Relaxed point defects in NbNi9Sn2 (P4/mmm)

Each is one defect in a periodic cell, named by the atoms that it adds and removes. Nearby atoms may have rearranged, and its site needn't be the most stable one. Unless it was free, the lattice is the bulk crystal's, which may come from another functional.

One interstitial Be atom (BeNb8Ni72Sn16), relaxed in r2SCAN with the lattice free:
97
Lattice="-7.3735 -7.3735 0 7.3735 0 -11.0056 14.747 -14.7469 -22.0112" pbc="T T T"
Ni 14.721 -20.282 -31.282
Ni 16.588 -18.415 -31.282
Ni 18.433 -16.594 -31.272
Ni 20.273 -14.753 -31.272
Ni 12.881 -20.282 -29.418
Sn 14.74 -18.434 -29.367
Ni 16.588 -16.575 -29.418
Sn 18.429 -14.749 -29.372
Ni 12.882 -18.419 -27.524
Ni 14.725 -16.576 -27.524
Ni 16.588 -14.75 -27.524
Ni 18.43 -12.909 -27.524
Sn 11.055 -18.442 -25.677
Sn 14.748 -14.749 -25.677
Ni 16.588 -12.909 -25.661
Ni 12.901 -16.596 -25.65
Ni 9.215 -18.447 -23.773
Ni 11.059 -16.597 -23.777
Ni 12.903 -14.753 -23.777
Ni 14.753 -12.909 -23.773
Nb 11.06 -18.437 -22.024
Ni 9.215 -16.596 -22.021
Ni 12.901 -16.596 -22.021
Nb 11.06 -14.754 -22.018
Nb 14.743 -14.754 -22.024
Ni 12.901 -12.909 -22.021
Nb 14.743 -11.064 -22.024
Ni 7.37 -16.594 -20.266
Ni 9.215 -14.744 -20.27
Ni 7.379 -12.909 -20.27
Ni 11.05 -12.909 -20.27
Ni 9.215 -11.074 -20.27
Ni 12.9 -11.064 -20.266
Ni 11.059 -9.224 -20.266
Ni 12.903 -7.38 -20.266
Ni 5.528 -16.596 -18.393
Sn 7.374 -14.749 -18.366
Ni 5.549 -12.909 -18.413
Ni 9.215 -12.909 -18.382
Sn 7.374 -11.068 -18.366
Sn 11.055 -11.068 -18.366
Ni 9.215 -9.243 -18.413
Sn 11.063 -7.383 -18.361
Ni 3.704 -16.615 -16.519
Ni 5.547 -14.772 -16.519
Ni 3.875 -12.909 -16.519
Ni 7.373 -12.909 -16.519
Ni 9.215 -11.067 -16.519
Ni 5.547 -11.046 -16.519
Ni 7.352 -9.242 -16.519
Ni 9.215 -7.569 -16.519
Sn 3.689 -14.757 -14.676
Sn 3.689 -11.061 -14.676
Sn 7.374 -11.068 -14.671
Sn 7.367 -7.383 -14.676
Ni 5.549 -12.909 -14.624
Ni 5.528 -9.222 -14.644
Ni 9.215 -9.243 -14.624
Ni 9.215 -5.535 -14.466
Ni 1.841 -14.776 -12.76
Ni 3.708 -12.909 -12.76
Ni 5.53 -11.064 -12.771
Ni 1.841 -11.042 -12.76
Ni 3.686 -9.22 -12.771
Ni 7.37 -9.224 -12.771
Ni 5.526 -7.38 -12.771
Ni 7.348 -5.535 -12.76
Ni 1.841 -12.909 -11.029
Nb 3.686 -11.064 -11.013
Ni 1.841 -9.222 -11.016
Ni 5.528 -9.222 -11.016
Nb 3.686 -7.38 -11.019
Nb 7.37 -7.38 -11.013
Ni 1.841 -5.535 -11.002
Ni 5.528 -5.535 -11.016
Nb 7.37 -3.691 -11.013
Ni -0.003 -9.224 -9.26
Ni 1.841 -7.402 -9.271
Ni 3.708 -5.535 -9.271
Ni 5.53 -3.691 -9.26
Ni 1.841 -5.535 -7.565
Ni -1.846 -9.222 -7.387
Sn -0.007 -7.383 -7.356
Sn 3.689 -3.687 -7.356
Ni -3.669 -9.203 -5.513
Ni -1.865 -7.398 -5.513
Ni -0.192 -5.535 -5.513
Be 1.841 -5.535 -5.513
Ni 1.841 -3.502 -5.513
Sn -3.692 -7.376 -3.666
Sn -0.007 -3.687 -3.67
Ni -1.866 -5.535 -3.619
Ni 1.841 -1.828 -3.619
Ni -5.532 -7.371 -1.762
Ni -3.697 -5.535 -1.762
Ni -1.847 -3.691 -1.766
Ni -0.003 -1.847 -1.766
